Relaxed structures: R-3m RbTmO2(10-14) on Ia-3 Dy2O3(110)

6 cells of RbTmO2(10-14) on 2 of Dy2O3(110), with [1-210] along [001]; the film is strained by +3.5% and −1.2% in the plane and +0.0% along its normal. The learned potential PET-MAD placed the film on the substrate, for up to three pairs of terminations. DFT then relaxed up to 6 Å on each side of the interface, with the rest of the substrate held and the rest of the film rigid, and the same atoms of each slab alone.

The interface (Dy80O216Rb48Tm48), relaxed in r2SCAN+rVV10:
392
Lattice="6.1025 8.6302 0 -12.205 8.6302 0 0 0 51.2" pbc="T T F"
O -3.74 7.994 6.741
O 5.414 7.994 6.741
O -7.06 9.449 6.73
O 2.094 9.449 6.73
O -5.233 5.131 6.813
Dy 1.732 5.115 6.773
Dy -1.32 13.746 6.773
O -8.284 13.761 6.813
O -0.434 5.513 6.938
O -3.485 14.143 6.938
Dy -1.75 7.255 6.992
Dy -7.833 11.553 6.975
Dy 1.32 11.553 6.975
Dy -4.801 15.885 6.992
O 2.042 3.065 7.062
O -2.672 3.267 7.126
O -1.009 11.695 7.062
O -5.723 11.897 7.126
Dy -4.907 9.812 7.152
Dy 4.247 9.812 7.152
Dy -4.766 6.594 8.356
Dy 4.388 6.594 8.356
O -9.911 8.537 8.36
O -0.758 8.537 8.36
O -7.12 6.392 8.486
O 2.034 6.392 8.486
O -0.49 2.267 8.645
Dy -1.495 4.277 8.61
O -3.541 10.897 8.645
Dy -4.546 12.907 8.61
Dy -7.655 8.612 8.676
Dy 1.499 8.612 8.676
O -2.559 6.322 8.764
O -5.611 14.952 8.764
O -5.421 8.723 9.011
O 3.733 8.723 9.011
Dy -10.522 10.642 8.963
Dy -1.368 10.642 8.963
O -8.19 10.804 9.002
O 0.964 10.804 9.002
O -2.567 3.245 10.425
O -5.09 5.603 10.402
Dy -1.329 7.393 10.377
O -5.618 11.875 10.425
O -8.141 14.234 10.402
Dy -4.38 16.023 10.377
O -0.474 5.253 10.508
O -3.526 13.883 10.508
Dy -1.348 1.363 10.588
Dy -7.429 5.671 10.604
Dy 1.725 5.671 10.604
Dy -4.399 9.993 10.588
O 2.048 3.466 10.674
O -8.321 7.826 10.747
O 0.833 7.826 10.747
O -1.004 12.096 10.674
Dy -4.761 3.39 10.826
O -11.358 9.418 10.764
O -2.204 9.418 10.764
Dy -7.813 12.021 10.826
O -5.25 8.624 12.139
O 3.904 8.624 12.139
Dy -1.722 4.454 12.218
O -2.324 6.708 12.228
Dy -4.774 13.084 12.218
O -5.375 15.338 12.228
O -8.427 10.47 12.37
O 0.727 10.47 12.37
Dy 1.526 2.158 12.459
O -0.727 2.476 12.547
Dy -4.577 6.473 12.459
Dy 4.577 6.473 12.459
Dy -1.526 10.788 12.459
O -3.779 11.106 12.547
O -6.83 6.237 12.69
O 2.324 6.237 12.69
Dy -7.431 8.491 12.7
Dy 1.722 8.491 12.7
O -3.904 4.321 12.779
O -6.955 12.951 12.779
Dy -1.329 0.94 14.086
Dy -4.38 9.57 14.086
O 2.199 3.51 14.162
O -0.852 5.114 14.173
O -0.852 12.14 14.162
O -3.904 13.744 14.173
Dy -1.722 7.273 14.327
O -11.208 9.486 14.251
O -2.054 9.486 14.251
Dy -7.825 11.588 14.327
Dy 1.329 11.588 14.327
Dy -4.774 15.904 14.327
O -8.679 7.698 14.404
O 0.475 7.698 14.404
O -4.048 7.374 14.482
O 5.106 7.374 14.482
O -6.577 9.716 14.492
O 2.576 9.716 14.492
Dy -7.825 5.533 14.568
Dy 1.329 5.533 14.568
O -3.779 4.233 15.876
O -6.83 12.863 15.876
O -0.997 2.112 15.965
Dy 1.329 2.297 15.955
O -4.048 10.743 15.965
Dy -1.722 10.927 15.955
O -6.577 6.612 16.107
O 2.576 6.612 16.107
Dy -1.526 4.315 16.196
Dy -7.628 8.63 16.196
Dy 1.526 8.63 16.196
Dy -4.577 12.945 16.196
O -8.679 10.648 16.284
O 0.475 10.648 16.284
Dy -4.38 6.334 16.437
O -2.054 6.518 16.427
Dy -7.431 14.964 16.437
O -5.106 15.148 16.427
O 0.727 4.397 16.515
O -2.324 13.028 16.515
Dy -4.38 3.097 17.823
Dy -7.432 11.727 17.823
O -8.679 7.545 17.899
O 0.475 7.545 17.899
O -11.208 9.887 17.91
O -2.054 9.887 17.91
O -6.577 9.563 17.988
O 2.576 9.563 17.988
Dy -1.329 1.357 18.064
Dy -7.431 5.672 18.064
Dy 1.722 5.672 18.064
O -4.048 7.774 18.141
O 5.106 7.774 18.141
Dy -4.38 9.987 18.064
O -2.199 3.516 18.219
O -5.25 5.12 18.229
O -5.25 12.146 18.219
O -8.301 13.75 18.229
Dy -10.876 7.691 18.305
Dy -1.722 7.691 18.305
O 0.842 4.332 19.632
O 0.675 10.991 19.634
O -2.251 12.926 19.606
Dy -7.79 8.818 19.713
Dy 1.308 8.764 19.701
O -8.404 11.054 19.749
O -5.378 14.761 19.81
Dy 1.552 2.213 19.931
O -2.307 6.189 19.895
Dy 4.544 6.432 19.896
Dy -4.547 6.518 19.936
Dy -1.563 10.755 19.934
O -6.832 6.812 20.013
O 2.307 6.797 20.02
O -0.7 1.906 20.159
Dy -1.325 4.209 20.155
O -3.81 10.486 20.183
Dy -4.418 12.732 20.178
O -9.995 8.65 20.303
O -0.861 8.622 20.358
Dy -1.337 13.886 21.515
O -5.124 5.19 21.633
Dy 1.682 5.256 21.612
O 2.183 9.489 21.648
O -8.261 13.768 21.604
O 5.296 7.722 21.665
O -3.872 7.777 21.742
O -7.038 9.431 21.707
Dy 1.335 11.641 21.686
Dy -4.76 15.9 21.67
O -2.575 3.351 21.806
O -0.96 11.714 21.882
O -5.609 11.929 21.886
O 2.006 3.005 22.004
Dy -1.692 7.325 22.047
Dy -7.843 11.586 22.004
O -3.601 14.053 21.984
O -0.537 5.4 22.055
Dy 4.401 9.807 22.052
Dy -4.786 9.818 22.199
Dy 4.292 6.557 23.297
O -7.108 6.258 23.419
Dy -4.834 6.538 23.389
O 2.076 6.516 23.403
O -0.488 2.342 23.546
Dy -1.696 4.192 23.562
O -10.305 8.149 23.633
O -3.406 11.067 23.559
Dy -4.556 12.96 23.618
Dy -7.712 8.378 23.666
Dy 1.647 8.744 23.694
O -0.709 8.766 23.674
O -2.705 6.17 23.844
O 3.806 8.638 23.838
Dy -10.634 10.274 23.802
O 1.074 11.252 23.823
O -5.537 8.538 23.85
O -8.461 10.563 23.944
Dy -1.191 10.84 23.851
O -6.599 13.627 23.997
O -2.42 3.822 25.665
O -4.271 13.93 25.678
Rb 0.887 4.197 25.768
O -8.284 8.249 25.841
Rb -7.529 5.348 25.927
O 1.591 9.382 25.874
Tm 1.541 11.723 25.939
Rb -1.366 1.121 25.96
Tm -10.524 7.558 25.971
Tm -2.525 6.087 26.12
O -0.378 6.555 26.133
O -10.669 9.95 26.073
O -0.757 11.135 26.118
O -4.741 5.454 26.23
Rb 2.752 6.822 26.204
Tm -0.518 8.675 26.211
Tm -8.31 10.556 26.172
Rb -3.607 10.878 26.227
O -6.274 11.19 26.184
Tm -6.521 13.344 26.178
Rb -5.468 8.313 26.378
O -8.665 12.759 26.449
O -6.591 15.634 26.366
O -2.666 8.281 26.469
O -10.575 7.655 28.196
O 1.479 11.82 28.195
O -2.596 6.042 28.362
O -0.498 8.976 28.363
O -8.607 10.466 28.377
O -6.533 13.415 28.421
Rb -1.601 3.369 28.462
Rb -3.653 13.435 28.52
Tm -4.736 5.451 28.569
Rb -7.771 7.668 28.592
Rb 2.443 9.148 28.578
Tm -10.769 9.887 28.575
Tm -0.666 11.23 28.587
Tm -8.734 12.754 28.643
Tm -6.676 15.643 28.593
Rb 0.386 6.192 28.682
Tm -2.688 8.321 28.663
Rb -5.727 10.617 28.749
O -0.746 0.638 28.892
O 1.257 3.495 28.877
O 3.296 6.388 28.903
O -4.865 7.746 28.938
O -2.829 10.636 28.912
O -0.816 13.497 28.881
O -4.694 5.479 30.843
O -2.66 8.356 30.843
O -10.797 9.794 30.843
O -0.626 11.232 30.843
O -8.763 12.671 30.843
O -6.729 15.548 30.843
Tm -0.81 0.638 31.12
Rb -3.861 2.801 31.122
Tm 1.224 3.515 31.12
Tm -6.912 4.953 31.12
Rb -1.827 5.678 31.122
Tm 3.258 6.392 31.12
Rb -9.963 7.116 31.122
Tm -4.878 7.83 31.12
Rb 0.207 8.554 31.122
Rb -7.929 9.993 31.122
Tm -2.844 10.707 31.12
Rb -5.895 12.87 31.122
O -0.995 2.993 31.399
O 1.039 5.869 31.399
O -7.098 7.308 31.399
O 3.073 8.746 31.399
O -5.063 10.184 31.399
O -3.029 13.061 31.399
O -0.845 0.6 33.361
O 1.189 3.476 33.361
O -6.948 4.915 33.361
O 3.223 6.353 33.361
O -4.913 7.791 33.361
O -2.879 10.668 33.361
Tm -1.029 2.951 33.638
Rb -4.08 5.113 33.64
Tm 1.005 5.827 33.638
Tm -7.131 7.266 33.638
Rb -2.046 7.99 33.64
Tm 3.039 8.704 33.638
Rb -10.183 9.428 33.64
Tm -5.097 10.143 33.638
Rb -0.012 10.867 33.64
Rb -8.148 12.305 33.64
Tm -3.063 13.019 33.638
Rb -6.114 15.182 33.64
O -3.248 2.428 33.917
O -1.214 5.305 33.917
O -9.351 6.743 33.917
O 0.82 8.182 33.917
O -7.317 9.62 33.917
O -5.282 12.497 33.917
O -1.064 2.912 35.879
O 0.97 5.789 35.879
O -7.167 7.227 35.879
O 3.004 8.665 35.879
O -5.132 10.104 35.879
O -3.098 12.981 35.879
Rb -0.231 0.234 36.159
Tm -3.282 2.386 36.157
Rb 1.803 3.111 36.159
Rb -6.333 4.549 36.159
Tm -1.248 5.263 36.157
Rb 3.838 5.987 36.159
Tm -9.385 6.702 36.157
Rb -4.299 7.426 36.159
Tm 0.786 8.14 36.157
Tm -7.351 9.578 36.157
Rb -2.265 10.303 36.159
Tm -5.316 12.455 36.157
O -3.467 4.741 36.435
O -1.433 7.617 36.435
O -9.57 9.056 36.435
O 0.601 10.494 36.435
O -7.536 11.932 36.435
O -5.501 14.809 36.435
O -3.317 2.348 38.397
O -1.283 5.224 38.397
O -9.42 6.663 38.397
O 0.751 8.101 38.397
O -7.386 9.54 38.397
O -5.351 12.416 38.397
Rb -0.45 2.546 38.677
Tm -3.501 4.699 38.675
Rb 1.584 5.423 38.677
Rb -6.552 6.862 38.677
Tm -1.467 7.576 38.675
Rb 3.619 8.3 38.677
Tm -9.604 9.014 38.675
Rb -4.518 9.738 38.677
Tm 0.567 10.452 38.675
Tm -7.57 11.891 38.675
Rb -2.484 12.615 38.677
Tm -5.535 14.767 38.675
O -5.721 4.176 38.953
O -3.686 7.053 38.953
O -11.823 8.492 38.953
O -1.652 9.93 38.953
O -9.789 11.368 38.953
O -7.755 14.245 38.953
O -3.521 4.744 40.969
O -1.487 7.62 40.969
O -9.623 9.059 40.969
O 0.547 10.497 40.969
O -7.589 11.935 40.969
O -5.555 14.812 40.969
Rb -2.738 2.032 41.289
Tm -5.707 4.13 41.278
Rb -0.704 4.909 41.289
Rb -8.84 6.347 41.289
Tm -3.672 7.006 41.278
Rb 1.33 7.786 41.289
Tm -11.809 8.445 41.278
Rb -6.806 9.224 41.289
Tm -1.638 9.883 41.278
Tm -9.775 11.321 41.278
Rb -4.772 12.101 41.289
Tm -7.741 14.198 41.278
O 0.173 2.132 41.515
O 2.207 5.009 41.515
O -5.93 6.447 41.515
O 4.241 7.885 41.515
O -3.896 9.324 41.515
O -1.861 12.2 41.515
O -5.803 4.197 43.555
O -3.769 7.073 43.555
O -11.906 8.512 43.555
O -1.735 9.95 43.555
O -9.871 11.388 43.555
O -7.837 14.265 43.555
Tm 0.048 2.22 43.679
Tm 2.083 5.097 43.679
Tm -6.054 6.536 43.679
Tm 4.117 7.974 43.679
Tm -4.02 9.412 43.679
Tm -1.986 12.289 43.679
O -2.087 1.567 43.952
O -0.053 4.444 43.952
O -8.189 5.882 43.952
O 1.982 7.32 43.952
O -6.155 8.759 43.952
O -4.121 11.635 43.952
Rb -2.962 4.356 44.259
Rb -0.928 7.233 44.259
Rb -9.065 8.671 44.259
Rb 1.106 10.11 44.259
Rb -7.031 11.548 44.259
Rb -4.996 14.425 44.259
